Relaxed point defects in Hg2Ge2AsP3 (C2)

Each is one defect in a periodic cell, named by the atoms that it adds and removes. Nearby atoms may have rearranged, and its site needn't be the most stable one. Unless it was free, the lattice is the bulk crystal's, which may come from another functional.

One interstitial F atom (As6FGe12Hg12P18, charge +1), loosely relaxed in r2SCAN:
49
Lattice="3.5441 -8.6583 5.1522 3.5441 8.6583 5.1522 -5.3326 0 10.3082" pbc="T T T"
P 1.185 4.267 3.716
P 1.097 -1.595 3.78
Hg -0.745 0.026 4.532
As 3.56 -4.555 5.175
As 3.541 1.255 5.17
Hg 1.575 2.886 5.825
Hg 1.605 -2.948 5.891
P -0.315 1.395 6.633
Ge 4.084 -0.054 7.136
Ge 4.081 5.687 7.113
Ge 3.902 -5.843 7.2
P 2.206 -1.311 7.72
P 2.181 4.478 7.701
P 2.084 -7.13 7.767
Ge 0.334 -0.072 8.347
Ge 0.332 5.773 8.306
Ge 0.234 -5.865 8.37
P -1.443 -1.472 8.901
P 4.764 1.394 8.865
Hg 2.843 -2.838 9.639
Hg -3.337 0.065 9.637
Hg 2.962 3.015 9.601
As 0.882 -4.52 10.289
As 1.065 1.18 10.291
As 0.849 7.054 10.319
Hg -0.372 3.227 10.617
Hg 5.115 -0.01 10.949
Hg -1.088 -2.925 10.985
P 3.19 -1.453 11.76
P 3.195 4.281 11.806
P -3.294 1.144 11.977
F -2.123 2.307 12.14
Ge 1.441 -5.831 12.25
Ge 1.374 -0.078 12.341
Ge 1.457 5.776 12.301
P -0.41 4.504 12.835
P -0.436 -7.056 12.904
P -0.509 -1.363 12.9
Ge -2.34 -5.843 13.494
Ge -2.344 5.687 13.47
Ge -2.406 -0.248 13.674
P 2.058 -4.277 13.918
P 2.009 1.381 14.061
Hg 0.133 2.955 14.745
Hg 0.162 -2.841 14.863
As -1.766 7.024 15.448
Hg 2.451 0.039 16.179
P 0.551 -1.47 16.944
P 0.531 4.259 16.913

One interstitial F atom (As12FGe24Hg24P36, charge -1), loosely relaxed in r2SCAN:
97
Lattice="0.8779 8.6583 10.3063 -0.8779 8.6583 -10.3063 -12.4208 5.7722 0.0037" pbc="T T T"
P -2.154 10.24 -7.771
P -8.409 13.093 -7.736
Ge -4.061 11.431 -7.129
Ge -10.309 14.333 -7.13
P -5.867 10.019 -6.61
P -12.097 12.903 -6.615
Hg -1.567 8.686 -5.876
Hg -7.77 11.532 -5.843
As -3.514 7.028 -5.168
As -9.724 9.89 -5.15
As -3.552 12.777 -5.166
As -9.739 15.687 -5.178
Hg -5.501 8.641 -4.48
Hg -11.711 11.515 -4.508
Hg -5.513 14.427 -4.479
Hg -11.711 17.308 -4.431
P -1.19 4.247 -3.717
P -7.393 7.122 -3.718
P -1.196 10.022 -3.707
P -7.407 12.911 -3.711
Ge -2.97 5.693 -3.212
Ge -9.171 8.57 -3.182
Ge -2.978 11.468 -3.207
Ge -9.182 14.37 -3.219
P -11.09 13.148 -2.653
P -4.851 4.431 -2.604
P -11.076 7.328 -2.59
P -4.871 10.231 -2.595
P -4.873 15.996 -2.59
P -11.061 18.896 -2.568
Ge -0.572 2.785 -1.983
Ge -6.748 5.665 -1.992
Ge -0.553 8.583 -1.973
Ge -6.772 11.458 -1.972
Ge -0.546 14.352 -1.973
Ge -6.756 17.249 -1.963
P -2.326 7.135 -1.462
P -2.347 12.928 -1.473
P -8.536 15.803 -1.463
P -8.527 10.006 -1.44
Hg -10.478 11.55 -0.822
Hg -4.228 2.889 -0.684
Hg -10.427 5.807 -0.655
Hg -4.19 8.693 -0.704
Hg -4.26 14.427 -0.684
Hg -10.43 17.325 -0.681
As -0.009 4.12 -0.063
As -6.093 6.95 -0.045
As -6.213 12.784 -0.002
As -12.407 15.694 -0.015
As -6.193 18.56 0.005
As -12.401 21.457 -0.013
Hg -1.935 5.743 0.668
Hg -7.952 8.594 0.696
Hg -1.947 11.563 0.653
Hg -8.19 14.433 0.686
Hg -1.944 17.328 0.682
Hg -8.162 20.212 0.65
P -3.825 10.032 1.441
F -10.013 10.104 1.397
P -10.112 12.951 1.374
P -3.846 15.8 1.439
P -3.84 4.235 1.459
P -9.989 7.139 1.463
P -10.052 18.69 1.453
Ge -11.762 8.646 1.947
Ge -11.853 20.123 1.943
Ge -5.629 5.661 1.962
Ge -5.604 11.474 1.963
Ge -11.844 14.379 1.954
Ge -5.638 17.229 1.962
P -1.307 7.333 2.555
P -7.433 10.21 2.589
P -1.32 13.111 2.562
P -7.524 15.988 2.581
Ge -9.505 11.302 2.974
Ge -3.199 8.567 3.171
Ge -3.204 14.362 3.182
Ge -9.417 17.236 3.19
P -4.988 7.133 3.682
P -4.992 12.94 3.688
P -11.209 15.811 3.708
P -11.286 10.016 3.798
Hg -0.73 5.8 4.494
Hg -6.876 8.66 4.488
Hg -0.691 11.543 4.458
Hg -6.974 14.371 4.482
As -8.893 12.686 5.037
As -2.654 9.891 5.134
Hg -4.62 11.537 5.796
Hg -10.733 14.381 5.812
P -0.291 7.161 6.605
P -6.515 10.038 6.608
Ge -2.099 8.57 7.1
Ge -8.317 11.493 7.065
P -1.475 10.012 8.836
P -7.676 12.922 8.827

One interstitial F atom (As12FGe24Hg24P36, atomic moments summing to 0.5 μB), loosely relaxed in r2SCAN:
97
Lattice="0.8779 8.6583 10.3063 -0.8779 8.6583 -10.3063 -12.4208 5.7722 0.0037" pbc="T T T"
P -2.298 10.205 -7.719
P -8.419 13.013 -7.695
Ge -4.154 11.45 -7.094
Ge -10.335 14.153 -6.993
P -5.904 9.987 -6.589
P -12.153 12.785 -6.507
Hg -1.565 8.654 -5.845
Hg -7.772 11.493 -5.78
As -3.527 7.004 -5.153
As -9.774 9.885 -5.163
As -3.546 12.792 -5.155
As -9.756 15.64 -5.153
Hg -5.487 8.625 -4.464
Hg -5.483 14.466 -4.489
Hg -11.719 17.297 -4.511
Hg -11.744 11.458 -4.373
P -1.239 4.199 -3.691
P -7.4 7.121 -3.692
P -1.197 10.021 -3.707
P -7.391 12.962 -3.729
Ge -3.001 5.67 -3.196
Ge -9.195 8.561 -3.23
Ge -2.982 11.464 -3.205
Ge -9.204 14.35 -3.179
P -4.872 4.404 -2.583
P -11.091 7.342 -2.593
P -4.882 10.231 -2.595
P -11.079 13.086 -2.553
P -4.874 15.999 -2.573
P -11.1 18.863 -2.6
Ge -0.585 2.778 -1.951
Ge -6.756 5.647 -1.984
Ge -0.546 8.569 -1.976
Ge -6.749 11.524 -2.009
Ge -6.774 17.224 -1.961
Ge -0.54 14.356 -1.936
P -8.586 10.124 -1.568
P -2.335 7.13 -1.469
P -2.338 12.918 -1.463
P -8.562 15.794 -1.441
Hg -4.242 2.859 -0.67
Hg -10.257 5.949 -0.669
Hg -4.155 8.714 -0.701
Hg -4.228 14.44 -0.682
Hg -10.469 17.319 -0.699
Hg -10.507 11.533 -0.618
As -0.073 4.147 -0.018
As -6.078 6.918 -0.029
As -6.2 12.809 -0.01
As -12.419 15.663 -0.005
As -6.217 18.545 0.002
As -12.297 21.478 -0.004
Hg -7.555 8.961 0.346
Hg -2.026 5.781 0.69
Hg -1.96 11.543 0.655
Hg -8.168 14.43 0.679
Hg -1.903 17.229 0.679
Hg -8.198 20.168 0.674
P -3.901 4.233 1.468
P -3.861 10.041 1.462
P -10.07 12.918 1.465
P -3.862 15.788 1.461
P -10.099 18.662 1.456
P -10.484 6.818 1.667
F -9.252 7.99 1.905
Ge -5.69 5.65 2.01
Ge -12.014 8.607 1.972
Ge -5.629 11.511 1.973
Ge -11.875 14.341 1.961
Ge -5.658 17.219 1.962
Ge -11.882 20.107 1.969
P -7.496 10.232 2.537
P -1.342 7.326 2.576
P -1.347 13.092 2.563
P -7.545 15.979 2.582
Ge -3.225 8.574 3.185
Ge -9.439 11.432 3.164
Ge -3.222 14.345 3.196
Ge -9.443 17.215 3.183
P -5.023 7.148 3.69
P -11.253 10.032 3.692
P -5.001 12.924 3.724
P -11.227 15.781 3.706
Hg -6.941 8.651 4.444
Hg -0.709 11.534 4.448
Hg -0.7 5.792 4.496
Hg -6.925 14.422 4.477
As -2.67 9.895 5.15
As -8.878 12.761 5.134
Hg -4.647 11.499 5.833
Hg -10.839 14.399 5.832
P -0.321 7.139 6.631
P -6.557 10.001 6.601
Ge -2.11 8.579 7.118
Ge -8.337 11.45 7.108
P -1.471 9.992 8.882
P -7.673 12.898 8.855
